Relaxed structures from a DFT study of the reaction SiH3CH3(g) → SiH2CH3* + H* (dissociative adsorption; SiH2CH3 goes to the C atom and H to the Si atom) at an atom of a step's edge and the lower terrace's nearest (bare Si and bare C) on otherwise H-covered 4H-SiC(000-1) with bilayer steps

They can include metastable forms and reference structures, such as a clean host or a free molecule. Learned potentials proposed many of the starting structures, and made any amorphous part.

A slab (C81H76Si81), relaxed in r2SCAN+rVV10 with the first 96 atoms held:
238
Lattice="12.2996 0 0 0 21.3035 0 0 0 25" pbc="T T F"
H 0 0 6
H 3.075 0 6
H 6.15 0 6
H 9.225 0 6
H 1.537 2.663 6
H 4.612 2.663 6
H 7.687 2.663 6
H 10.762 2.663 6
H 0 5.326 6
H 3.075 5.326 6
H 6.15 5.326 6
H 9.225 5.326 6
H 1.537 7.989 6
H 4.612 7.989 6
H 7.687 7.989 6
H 10.762 7.989 6
H 0 10.652 6
H 3.075 10.652 6
H 6.15 10.652 6
H 9.225 10.652 6
H 1.537 13.315 6
H 4.612 13.315 6
H 7.687 13.315 6
H 10.762 13.315 6
H 0 15.978 6
H 3.075 15.978 6
H 6.15 15.978 6
H 9.225 15.978 6
H 1.537 18.641 6
H 4.612 18.641 6
H 7.687 18.641 6
H 10.762 18.641 6
Si 0 0 7.49
Si 3.075 0 7.49
Si 6.15 0 7.49
Si 9.225 0 7.49
Si 1.537 2.663 7.49
Si 4.612 2.663 7.49
Si 7.687 2.663 7.49
Si 10.762 2.663 7.49
Si 0 5.326 7.49
Si 3.075 5.326 7.49
Si 6.15 5.326 7.49
Si 9.225 5.326 7.49
Si 1.537 7.989 7.49
Si 4.612 7.989 7.49
Si 7.687 7.989 7.49
Si 10.762 7.989 7.49
Si 0 10.652 7.49
Si 3.075 10.652 7.49
Si 6.15 10.652 7.49
Si 9.225 10.652 7.49
Si 1.537 13.315 7.49
Si 4.612 13.315 7.49
Si 7.687 13.315 7.49
Si 10.762 13.315 7.49
Si 0 15.978 7.49
Si 3.075 15.978 7.49
Si 6.15 15.978 7.49
Si 9.225 15.978 7.49
Si 1.537 18.641 7.49
Si 4.612 18.641 7.49
Si 7.687 18.641 7.49
Si 10.762 18.641 7.49
C 0 1.775 8.117
C 3.075 1.775 8.117
C 6.15 1.775 8.117
C 9.225 1.775 8.117
C 1.537 4.438 8.117
C 4.612 4.438 8.117
C 7.687 4.438 8.117
C 10.762 4.438 8.117
C 0 7.101 8.117
C 3.075 7.101 8.117
C 6.15 7.101 8.117
C 9.225 7.101 8.117
C 1.537 9.764 8.117
C 4.612 9.764 8.117
C 7.687 9.764 8.117
C 10.762 9.764 8.117
C 0 12.427 8.117
C 3.075 12.427 8.117
C 6.15 12.427 8.117
C 9.225 12.427 8.117
C 1.537 15.09 8.117
C 4.612 15.09 8.117
C 7.687 15.09 8.117
C 10.762 15.09 8.117
C 0 17.753 8.117
C 3.075 17.753 8.117
C 6.15 17.753 8.117
C 9.225 17.753 8.117
C 1.537 20.416 8.117
C 4.612 20.416 8.117
C 7.687 20.416 8.117
C 10.762 20.416 8.117
Si -0.001 1.778 10.003
Si 3.072 1.768 9.987
Si 6.15 1.77 9.994
Si 9.224 1.779 10.003
Si 1.532 4.436 9.989
Si 4.61 4.428 9.999
Si 7.688 4.438 9.996
Si 10.76 4.443 10
Si 3.084 7.091 10.035
Si 6.141 7.092 10.034
Si 9.224 7.107 9.999
Si 12.298 7.107 9.998
Si 1.537 9.765 9.996
Si 4.613 9.765 9.996
Si 7.69 9.767 9.995
Si 10.763 9.766 10
Si 0 12.428 9.997
Si 3.076 12.425 9.999
Si 6.15 12.426 9.999
Si 9.227 12.429 9.997
Si 1.539 15.092 10.008
Si 4.613 15.092 10.008
Si 7.687 15.093 10.008
Si 10.763 15.095 10.007
Si 0.001 17.749 10.013
Si 3.075 17.748 10.013
Si 6.15 17.748 10.013
Si 9.225 17.749 10.013
Si 1.536 20.421 9.985
Si 4.612 20.421 9.986
Si 7.688 20.422 9.985
Si 10.762 20.423 9.985
C 3.065 3.537 10.55
C 1.536 0.887 10.588
C 4.61 0.887 10.587
C 7.687 0.887 10.589
C 10.761 0.889 10.591
C 6.152 3.538 10.574
C 9.224 3.554 10.592
C 12.297 3.554 10.591
C 1.531 6.211 10.581
C 7.693 6.212 10.581
C 10.761 6.219 10.583
C 0.001 8.878 10.632
C 3.076 8.879 10.624
C 6.151 8.882 10.619
C 9.225 8.879 10.632
C 1.538 11.54 10.627
C 4.613 11.534 10.633
C 7.69 11.543 10.626
C 10.763 11.54 10.629
C 0 14.202 10.627
C 3.076 14.198 10.629
C 6.15 14.199 10.628
C 9.226 14.203 10.627
C -0.001 19.538 10.566
C 3.074 19.537 10.566
C 6.15 19.537 10.566
C 9.225 19.538 10.566
C 4.608 6.182 10.736
C 1.538 16.87 10.663
C 4.613 16.87 10.663
C 7.687 16.87 10.662
C 10.763 16.873 10.662
H 3.04 3.497 11.638
H 1.543 0.884 11.69
H 4.609 0.885 11.688
H 7.683 0.883 11.69
H 10.761 0.883 11.692
H 6.169 3.514 11.671
H 0.001 3.559 11.693
H 9.221 3.559 11.693
H 1.505 6.2 11.679
H 7.716 6.191 11.678
H 10.761 6.207 11.683
H -0.001 19.585 11.66
H 3.074 19.584 11.66
H 6.15 19.584 11.66
H 9.225 19.585 11.66
Si 0.002 8.896 12.515
Si 3.034 8.895 12.5
Si 6.209 8.906 12.494
Si 9.228 8.899 12.515
Si 1.531 11.55 12.516
Si 4.616 11.504 12.525
Si 10.765 11.54 12.519
Si 7.701 11.558 12.515
Si -0.001 14.196 12.515
Si 3.081 14.181 12.517
Si 6.147 14.183 12.517
Si 9.231 14.198 12.514
Si 4.701 5.812 12.624
Si 1.541 16.853 12.563
Si 4.613 16.853 12.563
Si 7.687 16.854 12.563
Si 10.764 16.865 12.562
H 6.021 5.183 12.903
H 2.79 7.513 12.984
H 6.493 7.535 12.966
H 0.017 7.499 13.054
H 9.209 7.505 13.056
C 4.62 9.69 13.123
C 1.524 9.792 13.115
C 7.714 9.806 13.113
C 10.766 9.761 13.12
C 3.083 12.403 13.117
C 6.148 12.406 13.117
C 9.235 12.433 13.114
C 12.297 12.428 13.114
C 1.543 15.061 13.114
C 4.614 15.062 13.115
C 7.686 15.062 13.113
C 10.765 15.078 13.112
H 2.405 4.843 13.199
C 0.005 17.617 13.311
C 3.077 17.613 13.312
C 6.15 17.613 13.312
C 9.223 17.617 13.311
H 0.015 18.708 13.303
H 3.078 18.703 13.303
H 6.149 18.703 13.303
H 9.215 18.708 13.303
H 3.682 3.636 13.437
C 3.444 4.699 13.498
H 4.671 6.974 13.513
H 4.621 9.705 14.222
H 1.535 9.778 14.214
H 7.696 9.787 14.212
H 10.765 9.761 14.219
H 0.001 12.43 14.215
H 3.073 12.411 14.218
H 6.158 12.414 14.217
H 9.229 12.434 14.214
H 1.54 15.048 14.215
H 4.614 15.049 14.216
H 7.689 15.049 14.214
H 10.764 15.061 14.213
H 0.002 17.313 14.366
H 3.077 17.309 14.368
H 6.15 17.31 14.368
H 9.226 17.313 14.366
H 3.522 4.988 14.55

A slab (C81H76Si81), relaxed in r2SCAN+rVV10 with the first 96 atoms held:
238
Lattice="12.2996 0 0 0 21.3035 0 0 0 25" pbc="T T F"
H 0 0 6
H 3.075 0 6
H 6.15 0 6
H 9.225 0 6
H 1.537 2.663 6
H 4.612 2.663 6
H 7.687 2.663 6
H 10.762 2.663 6
H 0 5.326 6
H 3.075 5.326 6
H 6.15 5.326 6
H 9.225 5.326 6
H 1.537 7.989 6
H 4.612 7.989 6
H 7.687 7.989 6
H 10.762 7.989 6
H 0 10.652 6
H 3.075 10.652 6
H 6.15 10.652 6
H 9.225 10.652 6
H 1.537 13.315 6
H 4.612 13.315 6
H 7.687 13.315 6
H 10.762 13.315 6
H 0 15.978 6
H 3.075 15.978 6
H 6.15 15.978 6
H 9.225 15.978 6
H 1.537 18.641 6
H 4.612 18.641 6
H 7.687 18.641 6
H 10.762 18.641 6
Si 0 0 7.49
Si 3.075 0 7.49
Si 6.15 0 7.49
Si 9.225 0 7.49
Si 1.537 2.663 7.49
Si 4.612 2.663 7.49
Si 7.687 2.663 7.49
Si 10.762 2.663 7.49
Si 0 5.326 7.49
Si 3.075 5.326 7.49
Si 6.15 5.326 7.49
Si 9.225 5.326 7.49
Si 1.537 7.989 7.49
Si 4.612 7.989 7.49
Si 7.687 7.989 7.49
Si 10.762 7.989 7.49
Si 0 10.652 7.49
Si 3.075 10.652 7.49
Si 6.15 10.652 7.49
Si 9.225 10.652 7.49
Si 1.537 13.315 7.49
Si 4.612 13.315 7.49
Si 7.687 13.315 7.49
Si 10.762 13.315 7.49
Si 0 15.978 7.49
Si 3.075 15.978 7.49
Si 6.15 15.978 7.49
Si 9.225 15.978 7.49
Si 1.537 18.641 7.49
Si 4.612 18.641 7.49
Si 7.687 18.641 7.49
Si 10.762 18.641 7.49
C 0 1.775 8.117
C 3.075 1.775 8.117
C 6.15 1.775 8.117
C 9.225 1.775 8.117
C 1.537 4.438 8.117
C 4.612 4.438 8.117
C 7.687 4.438 8.117
C 10.762 4.438 8.117
C 0 7.101 8.117
C 3.075 7.101 8.117
C 6.15 7.101 8.117
C 9.225 7.101 8.117
C 1.537 9.764 8.117
C 4.612 9.764 8.117
C 7.687 9.764 8.117
C 10.762 9.764 8.117
C 0 12.427 8.117
C 3.075 12.427 8.117
C 6.15 12.427 8.117
C 9.225 12.427 8.117
C 1.537 15.09 8.117
C 4.612 15.09 8.117
C 7.687 15.09 8.117
C 10.762 15.09 8.117
C 0 17.753 8.117
C 3.075 17.753 8.117
C 6.15 17.753 8.117
C 9.225 17.753 8.117
C 1.537 20.416 8.117
C 4.612 20.416 8.117
C 7.687 20.416 8.117
C 10.762 20.416 8.117
Si 0 1.778 10.003
Si 3.075 1.77 9.993
Si 6.152 1.768 9.987
Si 9.226 1.778 10.003
Si 1.537 4.437 9.995
Si 4.614 4.428 9.999
Si 7.692 4.437 9.99
Si 10.764 4.443 10
Si 0.001 7.107 9.999
Si 3.084 7.092 10.035
Si 6.142 7.092 10.034
Si 9.227 7.107 9.998
Si 1.534 9.767 9.995
Si 4.611 9.766 9.995
Si 7.688 9.765 9.996
Si 10.761 9.766 10
Si 3.074 12.426 9.999
Si 6.148 12.426 9.999
Si 9.224 12.428 9.997
Si 12.298 12.429 9.997
Si 1.537 15.093 10.008
Si 4.612 15.092 10.008
Si 7.686 15.092 10.008
Si 10.761 15.095 10.007
Si 0 17.749 10.013
Si 3.075 17.748 10.013
Si 6.149 17.748 10.013
Si 9.224 17.749 10.013
Si 1.537 20.421 9.986
Si 4.613 20.42 9.986
Si 7.688 20.421 9.985
Si 10.762 20.423 9.985
C 1.537 0.887 10.589
C 4.614 0.887 10.586
C 7.688 0.886 10.588
C 10.763 0.888 10.591
C 3.072 3.538 10.572
C 6.158 3.536 10.551
C 0.001 3.554 10.591
C 9.227 3.554 10.592
C 1.532 6.212 10.582
C 7.695 6.212 10.58
C 10.763 6.219 10.583
C 0 8.879 10.632
C 3.073 8.883 10.619
C 6.148 8.88 10.624
C 9.223 8.878 10.632
C 1.535 11.543 10.626
C 4.611 11.534 10.633
C 7.687 11.54 10.627
C 10.761 11.54 10.629
C 3.075 14.199 10.629
C 6.148 14.198 10.629
C 9.224 14.202 10.627
C 12.298 14.203 10.627
C 0 19.538 10.566
C 3.075 19.537 10.567
C 6.15 19.537 10.566
C 9.225 19.537 10.566
C 4.62 6.183 10.737
C 1.537 16.87 10.663
C 4.612 16.869 10.663
C 7.686 16.87 10.663
C 10.761 16.872 10.662
H 6.179 3.493 11.64
H 1.542 0.883 11.69
H 4.616 0.886 11.688
H 7.681 0.883 11.689
H 10.763 0.883 11.692
H 3.057 3.515 11.67
H 0.004 3.559 11.693
H 9.224 3.558 11.693
H 1.51 6.19 11.679
H 7.721 6.205 11.677
H 10.764 6.207 11.683
H 0 19.585 11.66
H 3.075 19.584 11.66
H 6.15 19.584 11.66
H 9.225 19.584 11.66
Si 3.014 8.906 12.494
Si 6.189 8.896 12.499
Si 9.222 8.896 12.514
Si 12.295 8.9 12.515
Si 4.608 11.505 12.525
Si 7.693 11.55 12.516
Si 10.759 11.54 12.519
Si 1.523 11.558 12.515
Si 3.077 14.183 12.517
Si 6.143 14.18 12.517
Si 9.225 14.195 12.515
Si 12.293 14.198 12.514
Si 4.55 5.811 12.627
Si 1.538 16.854 12.563
Si 4.611 16.853 12.564
Si 7.683 16.852 12.564
Si 10.76 16.864 12.562
H 3.252 5.14 12.913
H 2.731 7.534 12.965
H 6.428 7.513 12.982
H 6.88 4.898 13.146
H 0.015 7.505 13.057
H 9.206 7.499 13.054
C 4.604 9.691 13.122
C 1.51 9.806 13.114
C 7.7 9.791 13.116
C 10.757 9.762 13.121
C 3.076 12.406 13.117
C 6.141 12.402 13.118
C 9.226 12.428 13.115
C 12.288 12.433 13.115
C 1.538 15.062 13.114
C 4.611 15.062 13.116
C 7.682 15.06 13.114
C 10.759 15.077 13.113
C 0.001 17.616 13.311
C 3.075 17.612 13.312
C 6.147 17.612 13.312
C 9.22 17.616 13.311
H 0.009 18.707 13.304
H 3.076 18.703 13.303
H 6.147 18.702 13.303
H 9.209 18.707 13.304
H 5.638 3.674 13.457
C 5.857 4.742 13.486
H 4.538 6.971 13.52
H 4.602 9.708 14.222
H 1.528 9.787 14.213
H 7.688 9.777 14.215
H 10.758 9.761 14.22
H 3.067 12.414 14.218
H 6.151 12.411 14.218
H 9.223 12.43 14.215
H 12.294 12.434 14.215
H 1.536 15.049 14.215
H 4.611 15.049 14.216
H 7.685 15.047 14.215
H 10.76 15.06 14.214
H 3.075 17.309 14.368
H 6.147 17.309 14.368
H 9.223 17.312 14.367
H 12.298 17.312 14.366
H 5.812 5.051 14.534

A slab (C81H76Si81), relaxed in r2SCAN+rVV10 with the first 96 atoms held:
238
Lattice="12.2996 0 0 0 21.3035 0 0 0 25" pbc="T T F"
H 0 0 6
H 3.075 0 6
H 6.15 0 6
H 9.225 0 6
H 1.537 2.663 6
H 4.612 2.663 6
H 7.687 2.663 6
H 10.762 2.663 6
H 0 5.326 6
H 3.075 5.326 6
H 6.15 5.326 6
H 9.225 5.326 6
H 1.537 7.989 6
H 4.612 7.989 6
H 7.687 7.989 6
H 10.762 7.989 6
H 0 10.652 6
H 3.075 10.652 6
H 6.15 10.652 6
H 9.225 10.652 6
H 1.537 13.315 6
H 4.612 13.315 6
H 7.687 13.315 6
H 10.762 13.315 6
H 0 15.978 6
H 3.075 15.978 6
H 6.15 15.978 6
H 9.225 15.978 6
H 1.537 18.641 6
H 4.612 18.641 6
H 7.687 18.641 6
H 10.762 18.641 6
Si 0 0 7.49
Si 3.075 0 7.49
Si 6.15 0 7.49
Si 9.225 0 7.49
Si 1.537 2.663 7.49
Si 4.612 2.663 7.49
Si 7.687 2.663 7.49
Si 10.762 2.663 7.49
Si 0 5.326 7.49
Si 3.075 5.326 7.49
Si 6.15 5.326 7.49
Si 9.225 5.326 7.49
Si 1.537 7.989 7.49
Si 4.612 7.989 7.49
Si 7.687 7.989 7.49
Si 10.762 7.989 7.49
Si 0 10.652 7.49
Si 3.075 10.652 7.49
Si 6.15 10.652 7.49
Si 9.225 10.652 7.49
Si 1.537 13.315 7.49
Si 4.612 13.315 7.49
Si 7.687 13.315 7.49
Si 10.762 13.315 7.49
Si 0 15.978 7.49
Si 3.075 15.978 7.49
Si 6.15 15.978 7.49
Si 9.225 15.978 7.49
Si 1.537 18.641 7.49
Si 4.612 18.641 7.49
Si 7.687 18.641 7.49
Si 10.762 18.641 7.49
C 0 1.775 8.117
C 3.075 1.775 8.117
C 6.15 1.775 8.117
C 9.225 1.775 8.117
C 1.537 4.438 8.117
C 4.612 4.438 8.117
C 7.687 4.438 8.117
C 10.762 4.438 8.117
C 0 7.101 8.117
C 3.075 7.101 8.117
C 6.15 7.101 8.117
C 9.225 7.101 8.117
C 1.537 9.764 8.117
C 4.612 9.764 8.117
C 7.687 9.764 8.117
C 10.762 9.764 8.117
C 0 12.427 8.117
C 3.075 12.427 8.117
C 6.15 12.427 8.117
C 9.225 12.427 8.117
C 1.537 15.09 8.117
C 4.612 15.09 8.117
C 7.687 15.09 8.117
C 10.762 15.09 8.117
C 0 17.753 8.117
C 3.075 17.753 8.117
C 6.15 17.753 8.117
C 9.225 17.753 8.117
C 1.537 20.416 8.117
C 4.612 20.416 8.117
C 7.687 20.416 8.117
C 10.762 20.416 8.117
Si 3.07 1.77 9.99
Si 6.15 1.77 9.991
Si 9.223 1.779 10.003
Si 12.298 1.778 10.003
Si 1.53 4.436 9.988
Si 4.608 4.425 10.008
Si 7.69 4.439 9.994
Si 10.76 4.442 9.999
Si 0.004 7.105 10
Si 3.095 7.087 10.049
Si 6.146 7.093 10.031
Si 9.23 7.108 9.993
Si 1.536 9.765 9.992
Si 4.612 9.77 9.99
Si 7.688 9.766 9.995
Si 10.762 9.764 9.999
Si 3.073 12.427 9.997
Si 6.149 12.427 9.998
Si 9.224 12.427 9.998
Si 12.298 12.427 9.997
Si 1.536 15.093 10.007
Si 4.611 15.092 10.008
Si 7.686 15.092 10.008
Si 10.761 15.093 10.007
Si -0.001 17.748 10.013
Si 3.074 17.749 10.013
Si 6.149 17.749 10.013
Si 9.224 17.749 10.013
Si 1.535 20.421 9.986
Si 4.611 20.422 9.986
Si 7.687 20.422 9.986
Si 10.761 20.423 9.986
C 1.534 0.885 10.589
C 4.61 0.889 10.586
C 7.687 0.886 10.589
C 10.761 0.888 10.591
C 3.054 3.537 10.556
C 6.157 3.536 10.568
C 9.224 3.555 10.592
C 12.295 3.554 10.59
C 1.537 6.208 10.588
C 7.702 6.219 10.572
C 10.765 6.219 10.582
C 0.001 8.877 10.632
C 3.077 8.886 10.612
C 6.147 8.884 10.62
C 9.224 8.878 10.631
C 1.536 11.539 10.627
C 4.611 11.539 10.629
C 7.687 11.539 10.628
C 10.761 11.538 10.629
C 3.074 14.199 10.628
C 6.149 14.199 10.628
C 9.224 14.199 10.628
C 12.298 14.2 10.627
C 3.074 19.537 10.567
C 6.149 19.538 10.567
C 9.224 19.537 10.566
C 12.298 19.537 10.566
C 1.536 16.87 10.663
C 4.611 16.869 10.663
C 7.686 16.869 10.663
C 10.761 16.87 10.662
C 4.63 6.186 10.759
H 3.023 3.512 11.65
H 1.541 0.882 11.69
H 4.61 0.89 11.688
H 7.681 0.884 11.69
H 10.761 0.883 11.692
H 6.181 3.494 11.663
H 0.001 3.561 11.691
H 9.22 3.561 11.693
H 1.515 6.179 11.688
H 7.735 6.205 11.668
H 10.76 6.206 11.682
H -0.001 19.584 11.66
H 3.074 19.585 11.66
H 6.15 19.585 11.66
H 9.224 19.585 11.66
Si 3.04 8.909 12.48
Si 6.16 8.912 12.491
Si 9.22 8.883 12.511
Si 12.296 8.887 12.513
Si 1.527 11.544 12.516
Si 4.606 11.524 12.518
Si 7.689 11.539 12.517
Si 10.759 11.53 12.519
Si 3.073 14.185 12.516
Si 6.146 14.182 12.516
Si 9.224 14.188 12.516
Si 12.294 14.19 12.515
Si 4.887 5.638 12.614
Si 1.536 16.853 12.563
Si 4.611 16.852 12.563
Si 7.685 16.851 12.563
Si 10.76 16.857 12.563
H 4.309 4.272 12.725
H 6.332 5.381 12.805
H 2.896 7.512 12.925
H 0.012 7.49 13.05
H 6.253 7.521 13.001
H 9.208 7.485 13.046
C 4.599 9.73 13.115
C 10.757 9.75 13.12
C 1.521 9.778 13.113
C 7.691 9.768 13.116
C 3.072 12.41 13.115
C 6.144 12.405 13.116
C 9.225 12.416 13.116
C 12.291 12.42 13.115
C 1.535 15.061 13.114
C 4.61 15.06 13.115
C 7.684 15.059 13.114
C 10.759 15.067 13.114
C -0.001 17.613 13.312
C 3.073 17.61 13.312
C 6.148 17.61 13.312
C 9.221 17.612 13.312
H 0.002 18.703 13.303
H 3.074 18.701 13.303
H 6.148 18.7 13.303
H 9.216 18.702 13.303
H 4.598 9.743 14.214
H 10.758 9.75 14.219
H 1.542 9.764 14.212
H 7.68 9.76 14.215
H 3.069 12.416 14.216
H 6.147 12.413 14.216
H 9.223 12.421 14.216
H 12.295 12.423 14.216
H 1.535 15.048 14.215
H 4.61 15.047 14.215
H 7.685 15.046 14.215
H 10.76 15.053 14.214
C 4.318 6.277 14.299
H 3.074 17.307 14.368
H 6.148 17.307 14.368
H 9.223 17.309 14.368
H 12.298 17.309 14.367
H 3.259 6.086 14.471
H 4.53 7.317 14.533
H 4.889 5.645 14.99

A slab (C81H76Si81), relaxed in r2SCAN+rVV10 with the first 96 atoms held:
238
Lattice="12.2996 0 0 0 21.3035 0 0 0 25" pbc="T T F"
H 0 0 6
H 3.075 0 6
H 6.15 0 6
H 9.225 0 6
H 1.537 2.663 6
H 4.612 2.663 6
H 7.687 2.663 6
H 10.762 2.663 6
H 0 5.326 6
H 3.075 5.326 6
H 6.15 5.326 6
H 9.225 5.326 6
H 1.537 7.989 6
H 4.612 7.989 6
H 7.687 7.989 6
H 10.762 7.989 6
H 0 10.652 6
H 3.075 10.652 6
H 6.15 10.652 6
H 9.225 10.652 6
H 1.537 13.315 6
H 4.612 13.315 6
H 7.687 13.315 6
H 10.762 13.315 6
H 0 15.978 6
H 3.075 15.978 6
H 6.15 15.978 6
H 9.225 15.978 6
H 1.537 18.641 6
H 4.612 18.641 6
H 7.687 18.641 6
H 10.762 18.641 6
Si 0 0 7.49
Si 3.075 0 7.49
Si 6.15 0 7.49
Si 9.225 0 7.49
Si 1.537 2.663 7.49
Si 4.612 2.663 7.49
Si 7.687 2.663 7.49
Si 10.762 2.663 7.49
Si 0 5.326 7.49
Si 3.075 5.326 7.49
Si 6.15 5.326 7.49
Si 9.225 5.326 7.49
Si 1.537 7.989 7.49
Si 4.612 7.989 7.49
Si 7.687 7.989 7.49
Si 10.762 7.989 7.49
Si 0 10.652 7.49
Si 3.075 10.652 7.49
Si 6.15 10.652 7.49
Si 9.225 10.652 7.49
Si 1.537 13.315 7.49
Si 4.612 13.315 7.49
Si 7.687 13.315 7.49
Si 10.762 13.315 7.49
Si 0 15.978 7.49
Si 3.075 15.978 7.49
Si 6.15 15.978 7.49
Si 9.225 15.978 7.49
Si 1.537 18.641 7.49
Si 4.612 18.641 7.49
Si 7.687 18.641 7.49
Si 10.762 18.641 7.49
C 0 1.775 8.117
C 3.075 1.775 8.117
C 6.15 1.775 8.117
C 9.225 1.775 8.117
C 1.537 4.438 8.117
C 4.612 4.438 8.117
C 7.687 4.438 8.117
C 10.762 4.438 8.117
C 0 7.101 8.117
C 3.075 7.101 8.117
C 6.15 7.101 8.117
C 9.225 7.101 8.117
C 1.537 9.764 8.117
C 4.612 9.764 8.117
C 7.687 9.764 8.117
C 10.762 9.764 8.117
C 0 12.427 8.117
C 3.075 12.427 8.117
C 6.15 12.427 8.117
C 9.225 12.427 8.117
C 1.537 15.09 8.117
C 4.612 15.09 8.117
C 7.687 15.09 8.117
C 10.762 15.09 8.117
C 0 17.753 8.117
C 3.075 17.753 8.117
C 6.15 17.753 8.117
C 9.225 17.753 8.117
C 1.537 20.416 8.117
C 4.612 20.416 8.117
C 7.687 20.416 8.117
C 10.762 20.416 8.117
Si 0 1.78 10.002
Si 3.075 1.78 10.003
Si 6.15 1.78 10.003
Si 9.224 1.78 10.002
Si 1.539 4.443 9.999
Si 4.614 4.442 10.017
Si 7.687 4.445 10
Si 10.762 4.441 9.998
Si -0.001 7.103 9.999
Si 3.069 7.11 10.014
Si 6.158 7.112 10.013
Si 9.227 7.103 9.998
Si 1.535 9.762 9.999
Si 4.606 9.764 9.993
Si 7.693 9.766 9.994
Si 10.762 9.76 9.999
Si 3.073 12.421 9.999
Si 6.149 12.419 9.999
Si 9.225 12.421 9.999
Si 12.298 12.421 9.999
Si 1.536 15.087 10.008
Si 4.612 15.087 10.008
Si 7.686 15.087 10.008
Si 10.761 15.088 10.008
Si -0.001 17.746 10.015
Si 3.074 17.746 10.014
Si 6.149 17.745 10.014
Si 9.224 17.746 10.015
Si 1.537 20.422 9.986
Si 4.612 20.422 9.986
Si 7.687 20.422 9.986
Si 10.762 20.422 9.986
C 4.617 6.23 10.471
C 1.538 0.889 10.59
C 4.613 0.889 10.59
C 7.687 0.889 10.591
C 10.762 0.889 10.59
C 0 3.555 10.591
C 3.073 3.555 10.598
C 6.153 3.554 10.598
C 9.224 3.556 10.592
C 1.534 6.216 10.587
C 7.693 6.221 10.584
C 10.763 6.216 10.582
C 3.071 8.88 10.631
C 6.152 8.891 10.608
C 9.224 8.874 10.63
C 12.298 8.873 10.632
C 1.535 11.533 10.631
C 4.61 11.532 10.632
C 7.688 11.532 10.632
C 10.761 11.532 10.631
C 3.074 14.193 10.629
C 6.149 14.191 10.629
C 9.224 14.192 10.629
C 12.298 14.193 10.629
C 0 19.536 10.568
C 3.075 19.536 10.568
C 6.15 19.536 10.568
C 9.224 19.536 10.568
C 1.537 16.865 10.664
C 4.612 16.864 10.664
C 7.686 16.864 10.664
C 10.761 16.865 10.664
H 1.537 0.884 11.692
H 4.613 0.884 11.692
H 7.687 0.884 11.692
H 10.762 0.884 11.692
H 0 3.559 11.692
H 3.066 3.556 11.699
H 6.161 3.557 11.699
H 9.224 3.561 11.693
H 1.53 6.197 11.686
H 7.69 6.208 11.684
H 10.762 6.2 11.681
H 0 19.583 11.662
H 3.075 19.583 11.662
H 6.15 19.583 11.662
H 9.225 19.583 11.662
Si 3.064 8.851 12.51
Si 6.133 8.869 12.475
Si 9.226 8.853 12.51
Si 12.296 8.863 12.513
Si 1.534 11.509 12.521
Si 4.609 11.506 12.52
Si 7.681 11.502 12.519
Si 10.759 11.509 12.521
Si 3.073 14.167 12.517
Si 6.147 14.163 12.517
Si 9.221 14.165 12.517
Si 12.297 14.167 12.517
Si 1.536 16.837 12.565
Si 4.611 16.835 12.565
Si 7.685 16.835 12.565
Si 10.76 16.836 12.565
H 3.055 7.444 13.011
H 9.239 7.45 13.03
H 12.295 7.461 13.036
C 1.533 9.73 13.121
C 4.602 9.714 13.126
C 7.679 9.705 13.122
C 10.757 9.73 13.121
C 3.072 12.389 13.119
C 6.146 12.383 13.119
C 9.219 12.385 13.119
C 12.296 12.392 13.118
C 1.536 15.043 13.115
C 4.611 15.041 13.116
C 7.684 15.041 13.116
C 10.759 15.041 13.116
C 3.074 17.593 13.314
C 6.148 17.592 13.315
C 9.222 17.592 13.315
C 12.297 17.592 13.315
H 3.075 18.683 13.302
H 6.148 18.683 13.301
H 9.221 18.683 13.302
H 12.296 18.683 13.302
H 6.969 5.425 13.732
H 1.534 9.73 14.221
H 4.617 9.714 14.224
H 7.667 9.705 14.22
H 10.758 9.731 14.22
H 3.072 12.398 14.219
H 6.147 12.396 14.219
H 9.221 12.395 14.219
H 12.296 12.401 14.218
H 1.536 15.032 14.216
H 4.611 15.031 14.216
H 7.684 15.03 14.217
H 10.76 15.031 14.216
H 4.79 6.218 14.443
H 3.074 17.292 14.371
H 6.148 17.292 14.371
H 9.223 17.292 14.371
H 12.298 17.292 14.371
Si 6.202 6.024 14.854
H 6.795 7.346 15.189
H 5.859 3.921 16.126
C 6.29 4.899 16.35
H 7.323 4.746 16.667
H 5.738 5.323 17.19
